Relaxed structures: amorphous SiO2/HfO2 with an oxide layer of 75% W and 25% Ti

Each slab has the added oxide between SiO2 below and HfO2 above. Learned potentials melted, quenched and relaxed it. DFT then relaxed only its middle, for up to 12 steps.

A slab (Hf24O118Si24Ti2W6), relaxed in r2SCAN:
174
Lattice="10.5 0 0 0 10.5 0 0 0 30" pbc="T T F"
O 1.002 2.716 5.119
O 2.278 7.878 5.14
O 2.104 0.169 5.181
O 9.487 4.816 5.236
O 1.642 5.239 5.247
O 3.65 2.209 5.384
O 10.461 9.365 5.443
Si 2.14 1.703 5.733
Si 0.465 4.179 5.661
Si 1.547 9.244 5.722
O 4.192 6.049 5.826
Si 2.596 6.413 5.845
O 9.032 7.354 5.826
O 7.857 9.764 5.789
O 6.905 5.936 5.884
O 5.622 3.816 5.983
Si 8.516 5.862 6.097
O 6.033 1.217 6.155
Si 4.952 2.414 6.331
Si 9.152 8.893 6.255
Si 5.515 5.344 6.498
Si 6.982 0.121 6.857
O 0.287 3.91 7.251
O 1.738 9.137 7.326
O 2.01 1.713 7.369
O 2.138 6.531 7.4
O 8.753 5.523 7.661
O 6.092 9.52 7.687
O 8.085 0.843 7.841
O 4.447 2.524 7.882
O 9.304 9.105 7.89
O 5.449 5.414 8.134
O 3.814 0.083 8.249
Si 2.284 7.912 8.223
Si 3.244 1.565 8.412
Si 9.769 4.477 8.351
O 3.886 8.082 8.471
Si 4.805 9.402 8.658
Si 8.976 10.37 8.832
O 8.972 3.369 9.266
O 0.126 5.186 9.54
O 10.353 0.345 9.591
O 1.43 7.893 9.553
Si 5.478 5.125 9.728
O 2.835 2.088 9.86
O 7.942 10.024 10.036
O 7 4.778 10.063
O 5.231 9.556 10.191
O 4.699 3.845 10.342
Si 7.909 3.524 10.511
O 4.947 6.446 10.517
O 7.234 2.049 10.653
O 2.345 4.598 10.76
Si 3.285 3.289 10.862
Si 0.809 5.044 10.992
Si 0.109 0.186 11.225
Si 7.732 0.615 11.232
Si 1.352 7.882 11.152
O 0.657 6.524 11.639
O 0.452 9.132 11.607
O 2.882 7.798 11.693
O 1.367 0.991 11.803
Si 4.332 7.101 11.849
Si 5.236 9.772 11.789
O 9.221 0.747 11.853
O 8.315 3.941 12.033
O 3.906 0.075 12.185
O 6.587 0.05 12.224
O 0.265 4.052 12.15
O 3.277 2.608 12.34
O 5.266 8.281 12.442
Si 2.737 1.093 12.667
O 4.271 5.902 12.97
W 9.446 4.426 13.509
O 2.42 0.711 14.206
O 0.019 5.704 14.222
O 9.407 0.514 14.302
O 7.92 5.354 14.304
O 9.57 3.133 14.594
W 4.159 5.526 14.769
O 4.065 3.849 14.922
O 1.236 8.89 15.187
O 2.619 6.206 15.333
O 5.677 6.065 15.605
Hf 0.72 7.051 15.646
O 3.854 8.821 15.616
W 2.681 10.063 15.729
W 8.665 0.49 15.824
O 7.108 1.435 15.98
O 8.068 9.282 15.992
W 7.621 5.929 16.074
O 9.142 6.897 16.09
O 4.067 0.889 16.257
O 7.966 4.499 16.895
O 9.919 0.553 17.11
Ti 5.534 1.271 17.169
O 1.944 10.213 17.371
O 0.978 6.828 17.504
O 6.963 7.093 17.601
O 5.601 2.957 17.699
Ti 7.798 8.732 17.767
O 6.448 10.121 17.91
O 9.406 8.881 18.667
Hf 0.516 0.011 18.882
O 4.633 0.911 19.101
O 9.884 1.838 19.268
O 4.844 5.2 19.329
O 1.873 1.561 19.413
O 2.095 4.951 19.438
O 10.08 4.956 19.354
Hf 6.084 3.52 19.543
O 7.312 5.152 19.485
Hf 0.888 6.631 19.457
O 4.774 8.683 19.529
O 7.012 1.465 19.641
O 1.586 8.643 19.583
O 7.168 8.66 19.669
Hf 0.729 3.314 19.84
Hf 5.99 6.823 19.82
W 5.946 10.288 19.91
Hf 3.321 1.503 20.842
O 4.582 3.183 20.836
O 9.85 6.969 20.823
O 9.905 10.338 20.803
Hf 8.689 1.626 20.89
Hf 3.488 5.037 20.88
Hf 8.731 5.106 20.897
Hf 3.183 8.554 20.891
Hf 8.821 8.667 20.913
O 4.559 6.822 21.203
O 9.889 3.331 21.32
O 7.383 3.358 21.3
O 2.091 6.765 21.293
O 4.798 10.432 21.319
O 2.126 3.263 21.387
O 7.351 6.819 21.386
O 2.259 10.331 21.427
O 7.352 10.319 21.372
O 3.285 1.576 23.03
O 8.532 1.572 23.018
O 3.288 5.074 23.037
O 8.535 5.079 23.021
O 3.285 8.569 23.03
O 8.533 8.571 23.025
O 0.761 1.575 23.22
O 6.005 1.565 23.218
O 0.762 5.071 23.224
O 6.01 5.068 23.227
O 0.76 8.572 23.218
O 6.009 8.565 23.224
Hf 1.878 3.323 23.519
Hf 7.121 3.316 23.502
Hf 1.879 6.822 23.515
Hf 7.128 6.818 23.512
Hf 1.876 10.322 23.51
Hf 7.123 10.317 23.507
Hf 4.541 1.564 24.615
Hf 9.788 1.571 24.604
Hf 4.544 5.065 24.62
Hf 9.789 5.071 24.607
Hf 4.541 8.563 24.616
Hf 9.791 8.572 24.607
O 0.437 3.32 25.04
O 3.249 3.316 24.994
O 5.693 3.311 25.037
O 8.496 3.324 24.97
O 0.438 6.823 25.033
O 3.249 6.823 24.992
O 5.692 6.813 25.043
O 8.498 6.823 24.986
O 0.438 10.322 25.033
O 3.249 10.321 24.981
O 5.692 10.314 25.04
O 8.497 10.327 24.976

A slab (Hf24O118Si24Ti2W6), relaxed in r2SCAN:
174
Lattice="10.5 0 0 0 10.5 0 0 0 30" pbc="T T F"
O 3.56 4.599 5.114
O 1.228 3.155 5.317
O 5.62 2.829 5.441
O 6.222 5.467 5.368
O 1.014 5.761 5.467
O 0.452 0.403 5.712
O 6.392 0.08 5.825
Si 5.069 4.354 5.761
Si 2.032 4.522 5.766
O 8.871 6.285 5.782
O 6.923 8.059 5.89
O 0.21 8.219 5.972
Si 7.275 6.494 6.123
Si 0.953 1.858 6.278
Si 10.4 6.647 6.268
Si 6.131 1.59 6.392
Si 10.399 9.663 6.644
Si 7.186 9.444 6.704
O 8.786 9.761 6.815
O 2.431 1.623 6.888
O 7.603 1.926 6.952
O 10.278 2.245 7.332
O 4.848 4.446 7.367
O 2.263 4.556 7.378
O 5.017 1.381 7.546
O 8.531 4.134 7.707
O 7.056 6.276 7.715
Si 8.781 2.547 7.839
O 0.083 6.417 7.878
Si 3.51 1.493 8.08
O 0.661 9.747 8.09
O 6.623 9.384 8.239
Si 3.548 4.322 8.337
Si 7.683 5.137 8.646
O 3.064 0.186 8.889
O 3.448 2.837 8.984
O 8.782 2.099 9.375
Si 10.246 6.425 9.427
Si 1.512 10.295 9.417
O 3.606 5.344 9.566
O 8.802 5.747 9.646
O 6.735 4.304 9.669
Si 6.48 9.087 9.789
O 10.165 7.946 9.996
O 0.56 0.974 10.056
O 7.644 8.051 10.16
O 0.808 5.588 10.289
O 5.144 8.284 10.252
Si 9.835 1.904 10.595
O 6.782 10.465 10.61
O 1.862 9.39 10.726
Si 8.949 8.116 11.064
O 10.473 3.259 11.171
Si 6.399 4.55 11.248
Si 3.655 5.026 11.169
O 4.888 4.032 11.481
Si 0.832 4.554 11.538
O 6.394 6.148 11.467
Si 5.278 7.325 11.59
O 2.391 4.219 11.727
O 8.812 1.423 11.766
O 3.89 6.497 11.842
Si 7.801 0.177 11.874
O 8.881 9.472 11.92
O 9.16 6.961 12.146
Si 1.944 9.185 12.339
O 7.278 3.821 12.409
O 1.219 7.758 12.664
O 5.828 8.296 12.751
O 3.517 9.211 12.842
O 0.352 5.257 12.913
O 6.76 0.238 13.137
Si 10.465 6.819 13.087
O 1.191 10.317 13.23
W 5.121 9.919 13.643
O 4.35 0.917 13.944
Ti 7.291 3.981 14.227
O 8.187 5.517 14.471
O 9.978 7.233 14.573
O 9.431 0.472 14.676
O 5.532 4.169 14.899
Ti 0.831 10.408 15.033
O 7.984 2.626 15.217
O 1.328 4.16 15.293
O 5.512 9.299 15.326
O 1.821 1.355 15.646
O 1.52 8.851 15.566
O 5.514 6.502 15.97
W 8.834 6.551 15.958
W 8.903 1.258 16.202
O 3.126 5.831 16.311
O 7.77 7.944 16.333
W 4.547 4.685 16.36
W 1.493 2.989 16.502
O 10.166 2.633 16.635
O 3.512 3.215 16.58
O 7.447 0.441 16.831
W 5.623 8.074 16.81
O 10.317 0.08 16.856
O 7.921 5.306 16.862
O 10.478 6.415 16.903
Hf 1.914 7.448 16.909
O 3.857 8.147 17.001
O 5.486 4.558 17.864
O 1.429 3.842 18.198
O 5.542 9.468 18.252
O 6.063 7.064 18.396
O 1.87 9.154 18.409
O 1.986 1.284 18.613
O 8.909 1.456 18.604
O 1.817 6.566 18.724
O 5.339 1.373 18.772
O 8.981 4.177 18.806
O 8.894 9.46 18.803
Hf 3.684 0.131 18.929
Hf 7.303 5.363 18.898
O 8.935 6.67 18.908
Hf 0.186 10.487 18.928
Hf 7.207 0.14 18.975
Hf 0.122 5.379 19.061
Hf 1.927 2.736 20.146
O 3.624 3.752 20.104
Hf 8.939 2.718 20.194
O 6.951 3.809 20.154
Hf 2.019 7.88 20.229
Hf 5.415 7.862 20.244
O 3.757 9.145 20.216
Hf 5.269 2.723 20.267
Hf 8.909 8.077 20.284
O 0.269 9.076 20.415
O 7.041 9.123 20.412
O 0.275 3.878 20.489
O 0.141 1.315 20.576
O 3.601 1.237 20.665
O 7.256 1.327 20.657
O 7.08 6.513 20.68
O 0.225 6.575 20.723
O 3.748 6.701 20.706
O 1.921 2.465 22.338
O 5.423 2.468 22.335
O 8.915 2.471 22.339
O 1.937 7.714 22.331
O 5.43 7.717 22.331
O 8.923 7.719 22.338
O 1.929 5.187 22.531
O 5.429 5.189 22.533
O 8.929 5.192 22.541
O 1.926 10.439 22.527
O 5.43 10.442 22.526
O 8.928 10.441 22.529
Hf 0.176 1.054 22.82
Hf 3.677 1.056 22.816
Hf 7.177 1.06 22.818
Hf 0.181 6.302 22.821
Hf 3.681 6.305 22.817
Hf 7.178 6.308 22.823
Hf 1.927 3.718 23.923
Hf 5.426 3.719 23.923
Hf 8.925 3.719 23.928
Hf 1.931 8.967 23.916
Hf 5.43 8.97 23.915
Hf 8.928 8.971 23.921
O 0.171 2.422 24.294
O 3.676 2.425 24.29
O 7.17 2.426 24.296
O 3.675 4.868 24.349
O 0.186 7.673 24.288
O 3.685 7.675 24.289
O 7.175 7.678 24.295
O 0.179 10.114 24.346
O 3.678 10.118 24.341
O 7.18 10.12 24.343
O 0.181 4.864 24.353
O 7.176 4.869 24.353

A slab (Hf24O118Si24Ti2W6), relaxed in r2SCAN:
174
Lattice="10.5 0 0 0 10.5 0 0 0 30" pbc="T T F"
O 8.038 7.598 5.068
O 9.515 9.741 5.091
O 1.297 8.131 5.154
O 1.598 0.231 5.318
O 1.614 5.299 5.271
O 8.597 4.931 5.454
O 6.602 9.758 5.547
O 2.584 2.646 5.568
Si 8.099 9.102 5.698
Si 0.568 9.525 5.651
O 4.185 0.449 6.029
Si 8.619 6.443 6.032
Si 1.216 6.733 5.994
O 0.085 3.268 6.066
Si 1.607 3.85 6.076
Si 2.69 1.112 6.151
O 10.165 6.702 6.434
Si 9.147 3.828 6.529
O 7.977 2.748 6.695
Si 5.559 10.349 6.687
O 2.138 6.81 7.329
O 8.351 9.051 7.31
O 0.426 9.484 7.278
O 6.371 1.012 7.434
O 7.773 6.522 7.405
O 2.039 4.202 7.594
O 2.243 1.185 7.72
O 9.152 0.88 7.895
Si 7.746 1.691 7.891
O 5.19 9.317 7.919
O 9.245 4.48 8.038
Si 9.56 9.828 8.065
Si 2.451 5.575 8.342
Si 8.066 5.465 8.585
O 4.051 5.562 8.588
O 4.442 2.976 8.733
O 6.657 4.666 8.665
Si 3.279 1.791 8.937
Si 5.104 4.435 9.17
O 4.033 0.5 9.524
O 7.777 1.93 9.547
O 9.448 9.172 9.467
Si 4.786 9.559 9.472
O 1.529 5.97 9.664
O 8.505 6.209 9.899
O 3.725 8.395 9.986
O 2.321 2.394 10.075
O 10.314 2.113 10.581
O 5.976 9.545 10.559
Si 8.795 1.596 10.813
O 5.164 4.668 10.798
Si 1.042 6.791 11.012
Si 9.582 9.09 11.042
O 0.582 8.389 11.082
Si 1.289 2.034 11.237
O 9.054 0.088 11.457
Si 8.691 6.418 11.491
Si 3.672 7.869 11.519
O 10.288 6.002 11.71
O 8.618 8.027 11.762
O 1.627 0.584 11.918
O 2.433 6.913 11.855
O 8.135 2.457 12.013
O 5.076 7.197 11.962
O 7.524 5.668 12.251
O 1.468 3.209 12.355
Ti 5.724 9.8 12.435
W 5.497 5.356 12.531
O 3.609 9.286 12.46
O 5.902 1.124 12.639
Si 6.871 2.327 12.993
Si 2.367 10.244 13.107
O 6.061 3.675 13.168
O 3.964 5.16 13.246
O 6.639 9.108 13.597
Si 1.084 3.29 13.896
O 1.348 9.296 13.946
O 3.098 0.724 14.142
O 10.414 2.161 14.141
O 0.444 4.73 14.326
O 6.147 6.085 14.372
O 7.573 2.136 14.503
O 2.293 3.056 14.944
O 9.38 0.04 15.418
W 9.078 1.839 15.434
O 0.162 7.207 15.356
W 10.22 5.554 15.811
O 8.427 5.679 15.804
Ti 1.077 8.969 15.758
W 6.726 6.733 15.919
O 5.203 8.001 15.861
W 2.658 1.5 15.956
O 1.27 0.437 16.067
O 9.677 3.338 16.324
O 7.834 8.128 16.343
O 2.696 8.765 16.419
O 4.157 0.536 16.53
W 4.606 9.248 17.004
O 8.253 1.42 17.118
O 6.079 5.893 17.297
Hf 8.583 9.808 17.257
O 0.561 5.513 17.356
O 10.494 8.956 17.43
O 6.286 9.796 17.42
O 2.329 2.281 17.488
O 7.797 4.342 18.525
O 4.374 8.53 18.594
Hf 8.804 2.751 18.706
O 10.378 0.773 18.881
O 8.165 10.047 19.129
O 0.029 3.606 19.196
O 2.443 0.232 19.27
O 1.925 7.404 19.253
Hf 1.03 9.265 19.274
O 2.503 3.972 19.39
Hf 1.067 5.462 19.44
O 7.175 7.433 19.411
Hf 1.419 2.105 19.591
Hf 6.491 5.358 19.607
Hf 6.304 9.348 19.735
O 5.327 0.566 19.847
O 5.564 3.693 20.229
O 4.578 6.015 20.16
O 9.977 6.221 20.177
O 8.144 1.993 20.379
O 10.102 8.995 20.582
Hf 9.264 0.443 20.842
Hf 3.376 7.448 20.823
Hf 3.729 0.213 20.876
Hf 3.806 4.092 20.867
Hf 8.611 7.408 20.875
O 2.949 2.143 21.139
O 4.81 8.875 21.099
O 0.336 1.634 21.18
O 2.243 5.691 21.309
O 7.428 5.76 21.335
O 2.235 9.172 21.255
O 7.561 9.253 21.379
O 3.482 0.397 22.975
O 8.732 0.397 22.979
O 3.48 3.897 22.977
O 8.732 3.897 22.981
O 3.482 7.397 22.974
O 8.734 7.396 22.979
O 0.954 0.397 23.167
O 6.204 0.397 23.171
O 0.952 3.898 23.172
O 6.202 3.895 23.171
O 0.953 7.397 23.171
O 6.206 7.396 23.17
Hf 2.068 2.148 23.458
Hf 7.32 2.147 23.463
Hf 2.067 5.648 23.458
Hf 7.319 5.645 23.462
Hf 2.069 9.147 23.456
Hf 7.32 9.146 23.461
Hf 4.732 0.395 24.561
Hf 9.985 0.395 24.562
Hf 4.731 3.894 24.562
Hf 9.982 3.896 24.565
Hf 4.732 7.396 24.558
Hf 9.983 7.397 24.564
O 3.437 2.148 24.933
O 8.689 2.149 24.938
O 8.687 5.648 24.937
O 3.436 5.651 24.932
O 3.438 9.15 24.931
O 8.688 9.149 24.936
O 0.63 2.145 24.985
O 5.879 2.146 24.988
O 0.629 5.647 24.986
O 5.877 5.644 24.983
O 0.631 9.147 24.984
O 5.879 9.145 24.984

A slab (Hf24O118Si24Ti2W6), relaxed in r2SCAN:
174
Lattice="10.5 0 0 0 10.5 0 0 0 30" pbc="T T F"
O 6.117 7.909 5.138
O 3.55 8.438 5.077
O 8.722 7.001 5.309
O 0.806 8.001 5.271
O 2.307 5.9 5.518
O 5.354 0.035 5.736
Si 2.321 7.546 5.699
O 6.654 5.325 5.779
Si 4.986 8.916 5.763
Si 7.18 6.887 5.869
O 6.625 2.439 6.14
Si 10.06 7.42 6.175
O 7.717 10.283 6.605
Si 6.469 0.862 6.661
O 0.992 3.598 6.712
Si 6.401 3.985 6.722
Si 1.484 5.181 6.766
O 0.138 6.085 6.936
O 9.618 8.591 7.227
O 4.889 4.062 7.291
O 2.421 7.739 7.314
O 7.299 7.582 7.355
O 4.834 8.659 7.37
Si 8.091 9.01 7.592
O 7.447 4.266 7.921
Si 1.266 2.675 8.047
O 2.571 5.163 7.992
O 0.709 1.144 8.159
O 2.889 2.609 8.238
Si 3.432 8.661 8.164
O 2.777 10.134 8.157
O 6.251 1.048 8.286
Si 3.678 4.028 8.358
O 7.769 9.48 9.094
Si 1.645 0.232 9.187
O 0.549 3.426 9.303
Si 7.408 4.942 9.352
Si 7.065 0.374 9.518
O 8.816 5.679 9.482
O 6.129 5.924 9.604
O 3.655 8.3 9.691
O 4.334 4.164 9.848
O 8.254 1.361 10.002
O 0.618 9.748 9.977
O 2.388 0.946 10.463
O 7.345 3.792 10.484
O 9.897 7.619 10.565
O 6.027 0.164 10.72
Si 4.978 5.435 10.671
Si 0.493 3.646 10.902
Si 9.523 6.11 10.854
O 3.607 6.19 11.031
Si 8.132 2.527 11.115
O 0.323 5.228 11.191
Si 3.325 7.764 11.172
Si 0.38 8.71 11.195
O 9.658 2.912 11.53
O 1.904 3.226 11.556
O 1.793 8.039 11.574
Si 2.839 1.905 11.702
O 4.457 2.09 11.658
Si 5.723 1.115 12.006
O 5.826 5.622 12.086
O 8.491 5.888 12.092
O 7.074 2.027 12.258
O 4.352 8.362 12.25
O 10.054 9.119 12.563
Si 7.12 6.2 12.863
O 5.38 0.146 13.228
O 2.564 1.424 13.22
O 7.279 7.734 13.397
O 2.54 9.469 13.742
Ti 8.76 8.882 13.821
Ti 4.284 9.265 13.842
O 8.042 0.06 13.863
O 3.723 4.878 14.073
O 0.218 0.809 14.222
O 7.052 5.172 14.218
O 1.751 6.644 14.595
W 1.835 0.509 14.729
O 9.605 7.12 14.698
O 4.282 7.552 15.01
O 8.516 2.493 15.117
O 4.039 0.165 15.345
O 5.638 2.609 15.302
W 3.415 6.009 15.307
W 8.303 0.768 15.603
W 6.407 4.24 15.622
W 0.31 6.386 15.728
O 9.12 9.453 15.668
O 6.533 0.267 15.97
Si 5.129 1.117 16.029
O 1.401 9.668 15.986
O 2.092 1.802 16.071
O 10.189 4.74 16.075
O 5.09 5.217 16.291
O 9.913 1.01 16.691
O 2.301 5.411 16.732
O 7.606 4.46 16.889
Hf 9.596 3.029 17.136
O 0.312 7.423 17.174
O 4.592 1.634 17.434
O 7.852 1.754 17.417
Hf 10.481 9.57 17.367
Hf 2.594 1.711 18
O 0.857 3.196 18.205
O 8.577 9.332 18.265
O 0.994 0.337 18.498
O 6.401 7.179 18.585
O 8.822 3.599 18.922
Hf 2.16 5.032 18.889
O 3.222 6.687 18.877
O 3.358 3.418 18.966
O 8.741 6.825 18.998
O 3.296 0.032 19.056
O 6.207 3.579 19.062
O 6.501 10.332 19.232
Hf 7.189 1.837 19.31
Hf 7.372 5.282 19.31
W 7.32 8.575 19.334
O 0.536 5.257 20.094
O 0.484 8.621 20.09
Hf 1.575 10.389 20.401
Hf 4.693 3.605 20.497
O 5.707 5.465 20.519
Hf 4.307 7.015 20.469
Hf 9.982 6.983 20.521
Hf 4.677 10.439 20.51
O 5.603 1.755 20.642
Hf 10.033 3.24 20.568
O 5.669 8.551 20.559
O 0.584 1.655 20.699
O 8.406 1.946 20.868
O 3.186 5.121 20.922
O 8.273 8.43 20.892
O 8.474 5.16 20.979
O 3.126 8.81 21.008
O 3.102 1.36 21.058
O 4.377 3.418 22.611
O 9.626 3.415 22.61
O 4.378 6.907 22.61
O 9.626 6.912 22.609
O 4.38 10.407 22.605
O 9.632 10.409 22.609
O 1.847 3.41 22.8
O 7.097 3.412 22.804
O 1.848 6.909 22.801
O 7.098 6.91 22.806
O 1.852 10.41 22.808
O 7.103 10.408 22.798
Hf 2.964 1.662 23.09
Hf 8.215 1.662 23.086
Hf 2.967 5.161 23.092
Hf 8.216 5.161 23.092
Hf 2.967 8.659 23.088
Hf 8.219 8.659 23.091
Hf 0.378 3.41 24.195
Hf 5.629 3.41 24.197
Hf 0.38 6.909 24.195
Hf 5.629 6.908 24.197
Hf 0.379 10.409 24.197
Hf 5.632 10.408 24.189
O 1.523 1.662 24.619
O 4.332 1.662 24.561
O 6.774 1.657 24.611
O 9.58 1.664 24.562
O 1.527 5.158 24.618
O 4.333 5.167 24.57
O 6.777 5.157 24.622
O 9.584 5.167 24.567
O 1.529 8.658 24.617
O 4.336 8.661 24.56
O 6.779 8.662 24.618
O 9.586 8.662 24.567

A slab (Hf24O118Si24Ti2W6), relaxed in r2SCAN:
174
Lattice="10.5 0 0 0 10.5 0 0 0 30" pbc="T T F"
O 10.174 3.996 5.035
O 0.719 6.55 5.103
O 10.313 9.225 5.196
O 7.575 3.194 5.337
O 9.475 1.37 5.426
O 2.319 4.42 5.413
O 6.128 1.006 5.513
Si 9.132 2.937 5.743
O 4.923 3.544 5.688
Si 0.816 5 5.667
Si 0.765 8.012 5.806
O 2.261 8.677 5.867
Si 6.217 2.586 6.014
O 4.152 6.164 5.955
Si 10.264 0.127 6.08
O 5.412 8.695 6.089
Si 3.755 4.588 6.186
O 3.888 0.28 6.266
O 1.303 0.606 6.296
Si 5.433 10.312 6.407
Si 2.505 10.096 6.669
Si 4.936 7.294 6.832
O 9.269 3.171 7.347
O 0.504 5.069 7.265
O 6.242 6.45 7.279
O 0.287 7.834 7.351
O 9.679 10.195 7.543
O 6.409 2.52 7.639
O 3.454 4.271 7.75
O 8.171 8.088 7.7
O 6.099 10.469 7.89
Si 9.75 4.507 8.133
O 4.032 7.667 8.136
Si 9.619 8.668 8.101
O 8.523 5.543 8.259
Si 7.463 6.754 8.272
O 2.544 9.824 8.261
Si 6.594 1.3 8.7
O 8.14 1.387 9.235
Si 3.288 8.742 9.204
Si 3.239 4.163 9.338
O 10.258 4.148 9.605
O 2.177 2.921 9.662
O 6.83 7.05 9.694
O 9.787 8.45 9.665
O 2.468 5.424 10.029
O 5.801 1.073 10.079
O 4.696 4.185 10.128
O 4.193 9.669 10.166
O 2.256 8.138 10.297
Si 0.742 3.179 10.453
Si 8.785 1.299 10.729
O 10.324 1.867 10.767
Si 5.391 10.275 11.033
Si 9.378 8.783 11.189
O 8.736 10.259 11.224
Si 6.788 7.391 11.257
O 6.134 8.87 11.454
Si 2.182 5.282 11.642
Si 5.062 4.695 11.667
O 7.823 2.068 11.778
O 1.165 4.006 11.806
O 6.003 6.059 11.837
O 8.336 7.649 11.75
Si 1.739 8.189 11.857
O 0.272 8.889 11.973
O 1.549 6.618 12.237
O 5.435 0.685 12.393
O 5.723 3.426 12.425
O 3.617 5.008 12.36
Si 6.434 1.981 12.631
O 2.694 8.992 12.903
O 6.864 1.787 14.176
O 0.94 8.076 14.44
O 2.169 0.763 14.787
Ti 2.399 9.276 14.751
O 9.909 1.659 15.043
O 8.393 3.907 15.265
O 6.209 6.604 15.338
O 9.184 6.877 15.326
O 4.009 8.639 15.359
Ti 8.049 2.105 15.492
W 1.073 1.871 15.702
O 1.579 3.572 15.95
Hf 7.871 5.546 16.069
W 0.159 7.704 16.064
W 5.128 7.537 16.428
O 1.463 9.171 16.469
O 3.577 6.491 16.718
O 7.489 1.209 16.892
O 0.968 6.344 16.871
O 6.121 8.938 16.999
O 4.025 3.714 17.089
O 6.621 4.239 17.087
O 9.679 8.706 17.222
O 0.97 1.23 17.302
Hf 2.481 4.977 17.437
O 8.917 5.472 17.811
O 5.691 6.635 18.004
W 5.347 4.112 18.328
Hf 7.168 10.261 18.388
Hf 0.444 9.944 18.476
O 0.998 4.503 18.837
O 2.49 9.714 18.827
O 9.09 0.109 18.868
O 9.133 2.812 18.93
O 5.167 0.009 18.966
O 5.601 2.571 19.096
W 9.695 4.464 19.097
O 3.752 5.011 19.15
O 7.39 8.485 19.536
O 6.339 5.013 19.752
O 0.621 0.988 19.938
O 0.153 8.493 19.893
Hf 5.938 7.109 20.033
W 3.772 10.026 20.048
O 4.323 8.268 20.186
O 7.224 0.601 20.282
O 3.569 1.4 20.424
O 9.03 4.966 20.621
Hf 9.106 1.392 20.674
Hf 5.679 1.621 21.052
O 2.268 6.5 21.088
Hf 8.801 8.314 21.115
Hf 3.388 4.915 21.224
O 7.481 2.821 21.352
O 2.215 3.417 21.367
O 7.432 6.802 21.427
O 2.267 9.938 21.445
Hf 1.679 1.584 21.514
Hf 1.366 8.105 21.488
O 10.275 2.63 21.743
Hf 7.017 4.726 21.686
O 5.03 6.171 21.698
O 4.993 10.312 21.731
O 5.035 3.462 21.768
O 10.141 7.015 21.82
O 9.613 10.1 21.76
O 3.368 1.384 23.375
O 8.618 1.386 23.379
O 3.359 4.87 23.377
O 8.609 4.87 23.379
O 3.366 8.373 23.376
O 8.618 8.373 23.377
O 0.642 1.375 23.569
O 5.893 1.379 23.572
O 0.635 4.872 23.574
O 5.885 4.878 23.578
O 0.642 8.37 23.566
O 5.888 8.374 23.573
Hf 4.772 3.126 23.864
Hf 10.018 3.122 23.865
Hf 4.772 6.625 23.865
Hf 10.024 6.621 23.862
Hf 4.777 10.128 23.861
Hf 10.028 10.122 23.859
Hf 2.109 1.375 24.957
Hf 7.36 1.378 24.962
Hf 2.104 4.87 24.961
Hf 7.356 4.875 24.965
Hf 2.108 8.37 24.957
Hf 7.358 8.375 24.959
O 3.396 3.124 25.335
O 8.646 3.126 25.34
O 3.396 6.623 25.332
O 8.648 6.623 25.33
O 3.4 10.127 25.326
O 8.651 10.127 25.326
O 0.954 3.122 25.391
O 6.205 3.126 25.393
O 0.957 6.623 25.389
O 6.207 6.63 25.395
O 0.961 10.12 25.384
O 6.211 10.126 25.387
